Relaxed structures from a DFT study of these cases:
- an O vacancy with 2 N in place of 2 O beside it near the interface of amorphous Al2O3 on amorphous InGaZnO4
- an O vacancy near the interface of amorphous Al2O3 on amorphous InGaZnO4

They can include metastable forms and reference structures, such as a clean host or a free molecule. Learned potentials proposed many of the starting structures, and made any amorphous part.

A periodic cell (Al52Ga20In20N2O155Zn20, charge +2), relaxed in r2SCAN:
269
Lattice="11 0 0 0 11 0 0 0 25.6374" pbc="T T T"
O 0.226 9.925 0.226
Ga 8.245 3.676 0.35
O 7.556 9.479 0.307
O 5.54 7.154 0.379
In 2.527 3.974 0.503
Zn 6.849 0.236 0.697
Zn 3.52 0.579 0.692
Ga 5.66 5.33 1.034
O 8.893 5.31 0.992
In 10.909 6.135 1.138
In 3.515 7.532 1.11
O 1.358 7.739 1.11
In 9.411 9.117 1.129
O 5.987 3.293 1.198
O 3.811 5.396 1.335
O 3.113 2.262 1.621
O 9.083 2.636 1.637
O 3.372 9.818 1.564
O 0.411 0.955 1.745
Zn 10.989 2.879 1.69
Zn 1.491 9.726 1.776
O 0.905 4.492 2.188
O 5.805 0.364 2.341
O 9.709 7.498 2.512
Ga 5.894 2.171 2.612
O 8.843 10.547 2.631
O 6.406 5.664 2.795
Zn 8.441 5.798 2.866
O 4.412 7.762 3.056
Ga 10.416 0.33 3.161
Ga 2.944 2.109 3.427
O 0.482 9.748 3.448
In 4.407 9.958 3.424
Zn 8.933 2.878 3.561
O 1.215 6.756 3.675
O 7.213 2.111 3.894
O 4.678 2.781 3.891
Ga 10.866 7.98 3.892
Zn 5.052 4.787 3.979
Ga 1.411 4.907 3.964
O 3.05 0.438 4.101
O 9.341 4.63 4.181
Zn 2.998 7.199 4.322
In 6.138 7.419 4.269
In 7.533 0.021 4.363
O 1.734 3.056 4.369
O 10.174 1.559 4.481
O 6.138 9.488 4.487
O 3.281 5.265 4.617
Zn 1.727 10.268 4.892
O 8.018 7.03 4.984
O 3.131 8.948 5.095
Ga 5.784 2.512 5.535
O 6.226 4.322 5.53
Zn 0.184 2.869 5.652
O 10.805 8.215 5.676
O 0.864 4.916 5.849
O 8.904 10.286 5.763
In 8.321 5.097 5.896
O 6.663 1.031 6.099
O 5.202 6.875 6.126
In 2.827 4.149 6.412
O 4.185 2.46 6.618
Zn 0.392 6.588 6.604
In 8.785 8.348 6.567
O 1.087 10.875 6.626
In 4.165 8.464 6.861
Zn 2.797 1.006 7.037
In 9.953 0.514 7.055
O 9.739 2.656 7.1
O 1.542 2.648 7.208
O 9.522 6.389 7.247
O 4.324 10.522 7.346
Zn 5.727 5.453 7.404
O 1.982 7.666 7.392
Ga 1.04 9.26 7.543
O 7.505 4.582 7.763
O 7.077 8.906 7.817
In 6.461 10.956 7.838
O 10.285 9.176 8.127
O 4.048 4.59 8.182
O 8.393 0.56 8.529
Ga 4.369 2.735 8.592
In 8.084 2.756 8.637
In 0.192 3.179 8.742
O 6.071 2.058 8.787
Zn 8.749 5.646 8.88
O 4.324 8.391 9.015
O 3.289 1.225 9.078
O 10.919 1.128 9.208
O 2.045 9.755 9.163
Ga 3.939 10.296 9.219
O 5.98 6.085 9.412
Zn 2.409 7.694 9.355
In 6.395 8.134 9.633
O 9.52 4.054 9.682
Ga 10.177 8.225 9.705
Zn 1.565 0.48 9.88
O 8.556 7.303 9.92
O 1.628 3.969 10.023
O 0.548 7.048 9.956
O 5.644 10.557 10.019
Ga 4.571 5.234 10.176
In 9.383 0.423 10.443
O 4.355 3.401 10.534
Zn 6.051 1.516 10.698
O 3.179 6.446 10.666
O 8.004 1.971 10.785
O 10.189 9.579 10.907
Ga 2.668 2.945 11.195
In 1.231 5.6 11.253
O 2.057 1.269 11.563
Zn 8.613 6.643 11.704
O 5.977 8.288 11.81
O 3.509 9.354 11.835
Ga 4.239 7.487 11.93
O 5.079 5.736 12.198
O 10.868 3.057 12.259
In 8.853 3.184 12.262
Zn 5.118 10.397 12.265
O 7.942 5.091 12.443
O 5.429 1.287 12.479
O 10.066 0.42 12.579
O 2.348 4.121 12.676
O 8.665 8.248 12.703
Ga 10.113 9.463 12.826
Ga 0.772 1.135 12.88
O 0.193 5.548 13.072
O 0.569 8.281 13.143
Ga 2.285 9.144 13.206
Al 6.425 5.306 13.267
O 3.089 7.285 13.349
Ga 7.01 8.43 13.427
Al 0.72 3.853 13.621
Zn 3.885 4.659 13.608
Ga 6.221 2.177 13.906
O 1.429 10.648 13.886
O 5.622 3.938 14.011
O 6.222 9.961 14.041
N 8.058 2.465 14.085
O 1.107 2.232 14.242
Al 0.4 6.858 14.204
N 6.888 6.752 14.503
O 9.509 9.863 14.588
In 9.105 0.854 14.787
Al 3.189 7.405 15.111
O 3.027 9.145 15.095
O 9.982 7.116 15.17
O 3.807 5.717 15.376
O 5.304 1.428 15.454
O 0.644 4.257 15.477
O 1.605 6.699 15.475
O 5.822 7.266 15.462
Al 6.046 10.786 15.616
Al 8.428 6.49 15.696
Al 1.814 10.333 15.653
O 2.934 3.351 15.867
Al 9.847 8.792 15.905
Al 1.217 2.453 15.991
Al 2.182 5.016 16.024
O 10.31 1.96 16.248
O 7.66 0.099 16.276
O 2.004 0.9 16.384
O 0.402 9.466 16.429
Al 4.431 2.677 16.487
O 8.472 4.894 16.473
O 8.283 8.124 16.486
Al 5.052 5.951 16.618
Al 9.254 3.283 16.723
O 5.454 9.547 16.754
O 5.365 4.196 16.967
Al 6.649 8.225 17.055
O 7.63 2.659 17.265
O 3.974 7.387 17.383
Al 7.03 4.324 17.579
O 6.566 6.312 17.557
O 2.651 9.997 17.695
Al 7.657 0.981 17.809
O 2.41 5.207 17.802
Al 4.146 9.168 17.873
O 4.081 1.846 18
O 1.261 2.631 18.002
Al 2.466 0.917 18.174
Al 0.909 9.458 18.175
O 9.842 3.386 18.423
Al 2.726 6.77 18.547
O 1.323 7.769 18.578
O 6.263 0.387 18.676
O 9.194 0.714 18.683
Al 10.701 1.789 18.711
O 0.772 0.197 18.789
Al 1.251 4.25 18.766
O 6.814 8.467 18.798
O 10.2 8.982 18.761
O 0.041 5.506 18.953
Al 7.198 6.739 19.234
O 7.449 4.607 19.302
O 8.932 6.636 19.282
Al 10.65 7.274 19.314
Al 9.363 4.845 19.398
Al 4.936 1.37 19.546
O 4.496 9.296 19.61
Al 9.384 10.242 19.688
Al 6.258 9.872 19.883
O 3.156 0.733 19.967
O 3.476 6.602 20.119
O 0.349 1.938 20.432
O 5.885 2.709 20.441
O 1.936 4.142 20.416
O 5.969 6.265 20.396
O 7.895 10.201 20.546
Al 0.917 0.18 20.689
O 1.849 9.623 20.738
Al 6.126 4.496 20.792
O 5.485 0.278 20.964
O 0.03 7.324 21.043
Al 3.598 10.202 20.998
O 9.732 4.584 21.078
O 10.338 10.449 21.109
Al 2.927 5.375 21.238
Al 4.932 7.474 21.208
Al 1.249 2.913 21.546
O 6.211 8.717 21.497
O 4.375 4.476 21.735
Al 6.56 1.585 21.78
Al 1.542 8.124 21.787
Al 0.017 5.703 21.946
O 3.535 8.448 21.979
O 8.179 2.325 22.237
O 1.805 6.276 22.245
Al 7.574 9.61 22.18
O 7.114 4.815 22.308
O 0.977 0.459 22.49
O 2.651 2.39 22.531
Al 8.76 4.133 22.491
O 0.495 3.98 22.694
O 3.787 10.872 22.799
Al 10.555 10.25 22.879
Al 4.112 3.237 22.952
O 5.032 6.735 23.025
O 9.039 9.052 23.003
O 7.041 0.117 23.054
O 5.531 2.204 23.139
O 9.723 5.899 23.172
Al 2.417 0.799 23.332
O 0.713 8.858 23.27
Al 6.449 5.833 23.619
Al 4.096 8.144 23.636
Al 5.323 10.998 23.714
Al 8.601 1.633 23.84
Al 9.22 7.444 23.804
O 7.488 7.2 24.148
O 9.963 0.526 24.169
O 9.268 3.484 24.193
O 5.371 9.254 24.243
Al 0.037 3.919 24.368
O 4.037 3.475 24.694
O 2.795 8.069 24.754
O 2.092 0.523 24.991
O 6.499 4.645 24.972
Al 0.994 8.404 25.016
Al 5.696 2.695 25.058
O 7.464 1.973 25.183
O 0.954 5.154 25.208
O 10.215 7.675 25.249
Al 6.537 8.3 25.183
O 5.167 0.863 25.274
O 0.547 2.578 25.371
Al 0.391 0.757 25.524

A periodic cell (Al52Ga20In20N2O155Zn20, charge +3, net moment 1 μB), relaxed in r2SCAN:
269
Lattice="11 0 0 0 11 0 0 0 25.6374" pbc="T T T"
O 7.572 9.499 0.246
Ga 8.283 3.752 0.331
O 0.271 9.941 0.251
In 2.578 3.976 0.519
O 5.69 7.194 0.64
Zn 6.961 0.268 0.73
Zn 3.559 0.556 0.711
Ga 5.698 5.321 1.083
O 8.976 5.329 1.088
In 3.581 7.535 1.09
In 9.408 9.114 1.07
O 5.891 3.259 1.197
In 10.947 6.171 1.18
O 1.399 7.743 1.15
O 3.847 5.402 1.362
O 9.082 2.664 1.623
O 3.337 9.848 1.647
O 3.122 2.228 1.664
Zn 10.981 2.924 1.653
O 0.422 1.002 1.761
Zn 1.46 9.669 1.836
O 0.928 4.499 2.194
O 5.819 0.312 2.399
O 8.761 10.641 2.465
Ga 5.775 2.148 2.588
O 9.629 7.563 2.551
O 6.415 5.597 2.872
Zn 8.456 5.832 2.932
Ga 10.337 0.35 3.069
O 4.33 7.733 3.097
Ga 2.856 2.056 3.448
Zn 8.824 2.918 3.503
O 0.364 9.766 3.475
In 4.279 9.918 3.522
O 1.038 6.759 3.727
O 7.135 2.137 3.852
O 4.596 2.747 3.913
Zn 4.989 4.75 3.952
Ga 1.336 4.921 3.964
Ga 10.719 8.023 3.977
In 7.359 10.954 4.143
Zn 2.867 7.171 4.227
O 2.956 0.438 4.275
O 9.377 4.578 4.251
In 6.065 7.365 4.286
O 1.663 3.057 4.372
O 10.091 1.51 4.479
O 6.013 9.426 4.541
O 3.213 5.25 4.573
O 7.956 6.949 5.016
Zn 1.576 10.228 4.96
O 2.941 8.88 5.1
Ga 5.762 2.474 5.484
O 6.188 4.291 5.54
O 8.75 10.1 5.491
Zn 0.087 2.995 5.588
O 10.691 8.209 5.787
O 0.84 4.925 5.893
In 8.312 5.041 5.947
O 6.632 0.96 5.984
O 5.11 6.863 6.147
In 2.786 4.039 6.299
In 9.75 0.597 6.463
O 4.172 2.391 6.597
In 8.68 8.287 6.595
Zn 0.307 6.567 6.682
O 0.837 10.831 6.662
Zn 2.762 0.929 6.923
In 3.891 8.322 6.878
O 9.708 2.685 7.005
O 1.513 2.535 7.114
Zn 5.711 5.405 7.301
O 4.202 10.404 7.259
O 9.439 6.349 7.367
O 1.778 7.707 7.524
Ga 0.804 9.308 7.716
In 6.37 10.83 7.662
O 7.442 4.515 7.802
O 7.054 8.829 7.845
O 3.988 4.548 8.021
O 8.417 0.491 8.143
In 8.053 2.624 8.49
O 10.1 9.155 8.461
Ga 4.346 2.646 8.55
O 6.043 1.921 8.678
In 0.251 3.101 8.663
O 3.27 1.143 9.018
Zn 8.608 5.563 8.993
O 4.146 8.331 9.045
Ga 3.857 10.257 9.137
O 1.92 9.794 9.239
O 5.838 6.061 9.393
Zn 2.23 7.726 9.49
O 10.902 1.275 9.609
O 9.509 3.887 9.583
In 6.275 8.09 9.632
Ga 4.276 5.219 9.775
O 1.711 4.015 9.889
O 5.638 10.385 9.851
In 9.326 0.04 9.973
Zn 1.602 0.551 9.987
Ga 9.995 8.06 9.958
O 0.477 7.046 10.159
O 8.396 7.135 10.157
O 4.33 3.445 10.393
Zn 6.088 1.284 10.542
O 8.029 1.613 10.575
O 3.164 6.38 10.738
Ga 2.696 3.063 11.238
O 9.884 9.478 11.191
In 0.997 5.429 11.31
O 2.125 1.375 11.635
In 9.333 2.898 11.574
Ga 4.046 7.635 11.81
O 5.823 8.217 11.813
O 3.305 9.364 11.852
Zn 8.214 6.426 11.997
O 0.141 3.577 12.096
O 8.141 4.531 12.091
O 5.191 1.094 12.191
Zn 5.119 10.201 12.268
O 10.005 1.063 12.665
O 2.496 4.281 12.669
Ga 0.838 1.199 12.94
Ga 9.893 9.118 13.011
O 8.442 7.969 13.129
O 0.333 5.729 13.297
O 0.598 8.312 13.313
Ga 2.203 9.28 13.316
O 5.434 3.825 13.432
Al 7.151 4.274 13.502
Zn 4.009 5.106 13.53
O 6.644 6.219 13.492
O 3.646 7.084 13.464
Ga 5.742 2.011 13.631
Al 0.882 4.063 13.693
Ga 6.632 8.169 13.718
N 7.643 2.44 13.924
O 6.194 9.977 13.99
O 1.399 10.78 13.968
O 1.151 2.415 14.192
Al 0.604 6.94 14.492
O 9.549 10.001 14.565
In 9.135 1.052 14.673
N 7.309 5.628 14.763
O 3.057 9.218 15.003
O 5.22 1.394 15.325
Al 3.669 7.522 15.322
O 5.676 7.619 15.393
O 4.086 5.68 15.47
O 1.976 6.793 15.532
O 10.198 7.229 15.485
O 0.842 4.399 15.555
Al 6.101 10.832 15.561
Al 1.884 10.421 15.723
O 3.045 3.375 15.89
Al 5.758 5.748 15.922
Al 8.64 6.473 15.852
Al 1.315 2.581 15.957
Al 9.817 8.95 15.972
O 10.344 2.136 16.078
Al 2.455 5.081 16.066
O 7.724 0.243 16.172
O 8.188 8.198 16.319
O 2.033 1.021 16.376
Al 4.537 2.691 16.445
O 0.406 9.628 16.432
O 5.697 4.052 16.678
O 8.747 4.951 16.782
O 5.488 9.755 16.801
Al 9.455 3.339 16.934
Al 6.522 8.234 16.954
O 7.831 2.68 17.316
O 3.884 7.688 17.303
O 6.638 6.313 17.418
Al 7.155 4.304 17.627
O 2.663 10.146 17.651
Al 7.78 0.997 17.784
O 2.476 5.256 17.834
Al 4.156 9.329 17.866
O 4.198 1.897 17.969
O 1.319 2.664 18.058
Al 2.514 1.047 18.173
Al 0.919 9.547 18.154
Al 2.747 6.891 18.394
O 9.986 3.381 18.612
O 1.326 7.875 18.562
O 6.388 0.45 18.682
O 9.302 0.739 18.685
O 6.769 8.478 18.72
O 10.188 9.041 18.693
Al 1.274 4.337 18.753
O 0.841 0.234 18.876
Al 10.814 1.806 18.892
O 0.049 5.592 18.896
Al 7.2 6.757 19.156
O 7.479 4.683 19.33
O 8.942 6.723 19.3
Al 10.681 7.346 19.296
Al 9.406 4.943 19.415
Al 5.038 1.459 19.525
O 4.53 9.308 19.637
Al 9.455 10.273 19.708
Al 6.349 9.931 19.838
O 3.251 0.833 19.933
O 3.461 6.715 19.995
O 5.946 6.348 20.345
O 1.949 4.234 20.411
O 5.946 2.767 20.467
O 7.961 10.207 20.545
O 0.449 1.941 20.562
Al 0.996 0.188 20.779
Al 6.127 4.588 20.827
Al 4.858 7.736 20.775
O 2.008 9.699 20.829
O 5.511 0.316 20.923
O 0.101 7.383 21.021
Al 3.721 10.385 21.014
O 9.788 4.653 21.087
O 10.419 10.434 21.129
Al 2.982 5.49 21.162
O 6.222 8.746 21.448
Al 1.348 3.009 21.573
O 4.394 4.556 21.689
Al 6.574 1.627 21.841
Al 1.632 8.159 21.802
Al 0.079 5.763 21.948
O 3.629 8.323 22.002
O 1.861 6.315 22.233
Al 7.582 9.611 22.173
O 8.234 2.333 22.274
O 7.166 4.858 22.322
O 2.724 2.433 22.549
Al 8.813 4.161 22.48
O 1.033 0.438 22.576
O 0.548 4.036 22.714
O 3.858 10.907 22.813
Al 10.596 10.251 22.913
O 6.984 0.1 23.033
Al 4.159 3.357 22.971
O 9.057 9.079 23.013
O 5.607 2.369 23.163
O 9.797 5.936 23.191
O 0.742 8.845 23.289
Al 2.486 0.843 23.366
O 5.007 6.479 23.542
Al 4.143 7.959 23.643
Al 6.553 5.788 23.72
Al 9.272 7.473 23.811
Al 5.35 10.855 23.788
Al 8.688 1.702 23.891
O 10.002 0.542 24.205
O 9.319 3.527 24.213
O 7.565 7.184 24.204
O 5.373 9.143 24.264
Al 0.095 3.975 24.381
O 4.077 3.497 24.727
O 2.833 8.093 24.782
O 2.15 0.555 25.021
Al 1.045 8.414 25.033
Al 5.724 2.656 25.055
O 6.687 4.625 25.095
O 7.506 1.963 25.207
O 1.006 5.187 25.25
Al 6.562 8.246 25.22
O 5.207 0.826 25.281
O 10.262 7.692 25.27
O 0.589 2.607 25.371
Al 0.443 0.775 25.53

A periodic cell (Al52Ga20In20N2O155Zn20, charge +4, net moment 2 μB), relaxed in r2SCAN:
269
Lattice="11 0 0 0 11 0 0 0 25.6374" pbc="T T T"
Ga 8.258 3.738 0.079
O 7.596 9.465 0.225
O 0.315 9.987 0.232
In 2.591 3.999 0.477
O 5.74 7.172 0.617
Zn 3.507 0.601 0.72
Zn 6.83 0.117 0.803
O 9.027 5.242 1.116
Ga 5.703 5.304 1.086
In 3.638 7.562 1.067
In 9.444 9.17 1.083
O 5.842 3.234 1.175
O 1.467 7.795 1.153
O 3.857 5.42 1.332
In 0.051 6.225 1.26
Zn 0.03 2.986 1.566
O 9.07 3.049 1.627
O 3.366 9.879 1.629
O 0.253 1.071 1.683
O 3.039 2.265 1.661
Zn 1.489 9.71 1.82
O 0.921 4.52 2.234
O 5.79 0.324 2.446
O 9.636 7.558 2.546
O 8.743 10.678 2.459
Ga 5.826 2.168 2.6
O 6.432 5.587 2.864
Zn 8.451 5.873 2.991
Ga 10.333 0.363 3.084
O 4.358 7.753 3.081
O 0.367 9.791 3.447
Ga 2.875 2.094 3.459
In 4.279 9.935 3.528
Zn 8.867 2.949 3.576
O 1.045 6.776 3.68
O 7.204 2.122 3.817
O 4.627 2.753 3.911
Zn 5.007 4.767 3.976
Ga 1.342 4.936 3.993
Ga 10.728 8.037 3.974
O 2.934 0.447 4.226
Zn 2.878 7.185 4.195
In 7.364 10.964 4.178
O 9.395 4.627 4.265
In 6.066 7.382 4.304
O 1.691 3.078 4.41
O 10.108 1.542 4.475
O 3.225 5.272 4.574
O 6.014 9.441 4.556
O 7.962 6.96 5.009
Zn 1.579 10.241 4.961
O 2.943 8.888 5.081
Ga 5.734 2.49 5.524
O 6.203 4.291 5.545
O 8.78 10.129 5.497
Zn 0.119 3.003 5.625
O 10.696 8.219 5.772
O 0.85 4.959 5.901
O 6.626 0.983 5.983
In 8.326 5.057 5.972
O 5.106 6.867 6.149
In 2.789 4.073 6.322
In 9.761 0.621 6.499
O 4.152 2.405 6.606
In 8.694 8.309 6.605
Zn 0.311 6.594 6.705
O 0.849 10.849 6.661
In 3.889 8.337 6.873
Zn 2.738 0.948 6.964
O 9.699 2.711 7
O 1.508 2.569 7.139
Zn 5.719 5.432 7.326
O 4.192 10.419 7.256
O 9.443 6.367 7.373
O 1.783 7.732 7.521
Ga 0.816 9.335 7.736
In 6.368 10.845 7.669
O 7.443 4.534 7.814
O 7.047 8.838 7.828
O 3.998 4.561 8.033
O 8.412 0.505 8.163
O 10.101 9.156 8.441
In 8.046 2.64 8.505
Ga 4.34 2.661 8.569
O 6.037 1.937 8.677
In 0.248 3.12 8.694
O 3.269 1.153 9.026
Zn 8.61 5.578 9.008
O 4.148 8.339 9.04
Ga 3.86 10.263 9.138
O 1.924 9.803 9.251
O 5.838 6.076 9.4
O 10.906 1.252 9.549
Zn 2.236 7.731 9.492
O 9.502 3.897 9.595
In 6.279 8.109 9.631
Ga 4.281 5.23 9.791
O 5.646 10.397 9.833
O 1.716 4.032 9.899
Ga 9.998 8.075 9.95
In 9.315 0.073 10.016
Zn 1.601 0.558 10.001
O 0.476 7.051 10.148
O 8.395 7.157 10.154
O 4.327 3.454 10.406
Zn 6.076 1.29 10.545
O 8.014 1.643 10.585
O 3.163 6.389 10.745
O 9.889 9.487 11.187
Ga 2.691 3.074 11.252
In 0.994 5.443 11.317
O 2.117 1.384 11.641
In 9.312 2.922 11.6
Ga 4.05 7.643 11.813
O 5.825 8.227 11.814
O 3.303 9.37 11.854
Zn 8.204 6.445 11.994
O 0.138 3.575 12.086
O 8.12 4.553 12.084
O 5.187 1.094 12.195
Zn 5.105 10.205 12.296
O 9.989 1.057 12.646
O 2.484 4.284 12.685
Ga 0.822 1.194 12.936
Ga 9.891 9.122 13.009
O 8.436 7.979 13.13
O 0.308 5.724 13.297
O 0.591 8.305 13.308
Ga 2.195 9.274 13.313
O 5.426 3.825 13.431
Al 7.138 4.284 13.497
Zn 4.005 5.11 13.529
O 6.636 6.223 13.5
O 3.645 7.088 13.464
Ga 5.74 2.014 13.635
Al 0.864 4.06 13.694
Ga 6.628 8.17 13.725
N 7.644 2.446 13.916
O 6.185 9.975 13.999
O 1.381 10.773 13.961
O 1.106 2.408 14.196
Al 0.594 6.934 14.489
O 9.544 10.004 14.563
In 9.128 1.054 14.677
N 7.298 5.626 14.769
O 3.044 9.216 15.004
O 5.215 1.393 15.326
Al 3.661 7.519 15.32
O 5.669 7.615 15.401
O 4.078 5.674 15.468
O 1.968 6.787 15.524
O 10.19 7.222 15.484
O 0.829 4.394 15.555
Al 6.092 10.831 15.566
Al 1.861 10.412 15.715
O 3.028 3.362 15.889
Al 5.748 5.742 15.928
Al 8.636 6.461 15.853
Al 1.295 2.573 15.959
Al 9.805 8.942 15.963
O 10.329 2.128 16.102
Al 2.445 5.073 16.055
O 7.715 0.238 16.177
O 8.182 8.188 16.321
O 2.008 1.008 16.376
Al 4.522 2.684 16.445
O 0.392 9.615 16.437
O 5.68 4.046 16.69
O 8.739 4.94 16.788
O 5.487 9.754 16.812
Al 9.44 3.33 16.959
Al 6.518 8.23 16.954
O 7.813 2.67 17.327
O 3.88 7.685 17.297
O 6.633 6.301 17.428
Al 7.145 4.297 17.63
O 2.65 10.131 17.659
Al 7.77 0.986 17.789
O 2.467 5.251 17.823
Al 4.148 9.324 17.863
O 4.173 1.869 17.962
O 1.3 2.652 18.062
Al 2.496 1.018 18.167
Al 0.909 9.526 18.157
Al 2.75 6.881 18.385
O 9.951 3.363 18.649
O 1.319 7.848 18.563
O 6.381 0.435 18.703
O 9.29 0.725 18.694
O 6.784 8.47 18.723
O 10.187 9.019 18.709
Al 1.3 4.318 18.759
O 0.831 0.221 18.883
Al 10.804 1.795 18.899
O 0.065 5.548 18.99
Al 7.211 6.749 19.148
O 7.468 4.654 19.343
O 8.949 6.692 19.303
Al 10.684 7.324 19.31
Al 5.002 1.417 19.507
Al 9.404 4.917 19.471
O 4.543 9.295 19.635
Al 9.455 10.259 19.708
Al 6.358 9.911 19.84
O 3.261 0.779 19.939
O 3.496 6.697 19.972
O 5.901 2.75 20.433
O 2.016 4.192 20.388
O 5.969 6.341 20.35
O 0.449 1.932 20.573
O 7.966 10.19 20.561
Al 0.99 0.176 20.781
Al 6.114 4.577 20.789
Al 4.874 7.72 20.756
O 1.984 9.671 20.824
O 5.526 0.286 20.96
O 0.09 7.373 21.035
Al 3.701 10.311 21.036
Al 3.016 5.469 21.135
O 10.414 10.423 21.132
O 9.716 4.668 21.182
O 6.237 8.722 21.451
Al 1.383 2.997 21.56
O 4.419 4.538 21.69
Al 6.505 1.623 21.755
Al 1.624 8.139 21.795
Al 0.128 5.755 21.955
O 3.659 8.362 21.973
O 8.186 2.17 22.232
O 1.921 6.33 22.189
Al 7.617 9.531 22.164
O 7.142 4.754 22.302
Al 8.712 3.903 22.405
O 2.757 2.389 22.505
O 1.036 0.404 22.586
O 0.636 4.062 22.682
O 3.852 10.874 22.84
Al 4.172 3.317 22.945
Al 10.616 10.209 22.902
O 9.088 9.026 23.007
O 7.076 0.039 23.126
O 5.595 2.27 23.156
O 0.754 8.817 23.301
Al 2.486 0.84 23.361
O 10.162 6.015 23.388
O 5.062 6.503 23.494
Al 4.173 7.966 23.611
Al 6.582 5.76 23.671
Al 8.401 1.254 23.787
Al 5.351 10.837 23.79
Al 9.378 7.464 23.858
O 9.257 3.703 24.112
O 9.933 0.452 24.165
O 7.649 7.114 24.18
O 5.429 9.124 24.238
Al 0.016 4.191 24.305
O 4.086 3.463 24.698
O 2.876 8.114 24.763
O 2.117 0.678 25.024
Al 1.085 8.436 25.044
Al 5.695 2.603 25.068
O 6.664 4.623 25.075
O 7.513 1.943 25.183
Al 6.617 8.193 25.173
O 5.206 0.782 25.304
O 0.429 2.693 25.274
O 1.055 5.227 25.301
O 10.274 7.728 25.372
Al 0.374 0.848 25.457
